Relaxed crystal structures

CaMgZnN2 (P-3m1), relaxed in r2SCAN:
{"group": "P-3m1", "cell": {"a": 3.486, "c": 12.021}, "sites": [["Ca", "2c", 0, 0, 0.2541], ["Mg", "2d", "1/3", "2/3", 0.0715], ["N", "2d", "1/3", "2/3", 0.8814], ["Zn", "2d", "1/3", "2/3", 0.5676], ["N", "2d", "1/3", "2/3", 0.3828]]}

Ca2MgN2 (I4/mmm), relaxed in r2SCAN:
{"group": "I4/mmm", "cell": {"a": 3.562, "c": 13.342}, "sites": [["Mg", "2a", 0, 0, 0], ["Ca", "4e", 0, 0, 0.3305], ["N", "4e", 0, 0, 0.1468]]}

Ca2Mg2ZrN4 (R-3m), relaxed in PBEsol:
{"group": "R-3m", "cell": {"a": 3.392, "c": 35.05}, "sites": [["Zr", "3a", 0, 0, 0], ["Ca", "6c", 0, 0, 0.4115], ["Mg", "6c", 0, 0, 0.1921], ["N", "6c", 0, 0, 0.3], ["N", "6c", 0, 0, 0.1243]]}

CaMgZr2N4 (R-3m), relaxed in PBEsol:
{"group": "R-3m", "cell": {"a": 3.243, "c": 31.991}, "sites": [["Ca", "3a", 0, 0, 0], ["Mg", "3b", 0, 0, 0.5], ["Zr", "6c", 0, 0, 0.2459], ["N", "6c", 0, 0, 0.1249], ["N", "6c", 0, 0, 0.3829]]}

MgTiN2 (Cm), relaxed in r2SCAN:
{"group": "Cm", "cell": {"a": 5.217, "b": 3.01, "c": 5.277, "beta": 109.27}, "sites": [["Mg", "2a", 0, 0, 0], ["Ti", "2a", 0.5102, 0, 0.5], ["N", "2a", 0.2419, 0, 0.7295], ["N", "2a", 0.7559, 0, 0.2705]]}

CaMgZr2N4 (I-4m2), relaxed in r2SCAN:
{"group": "I-4m2", "cell": {"a": 4.577, "c": 9.432}, "sites": [["Ca", "2a", 0, 0, 0], ["Mg", "2c", 0, 0.5, 0.25], ["Zr", "2b", 0, 0, 0.5], ["Zr", "2d", 0, 0.5, 0.75], ["N", "4e", 0, 0, 0.2657], ["N", "4f", 0, 0.5, 0.5157]]}
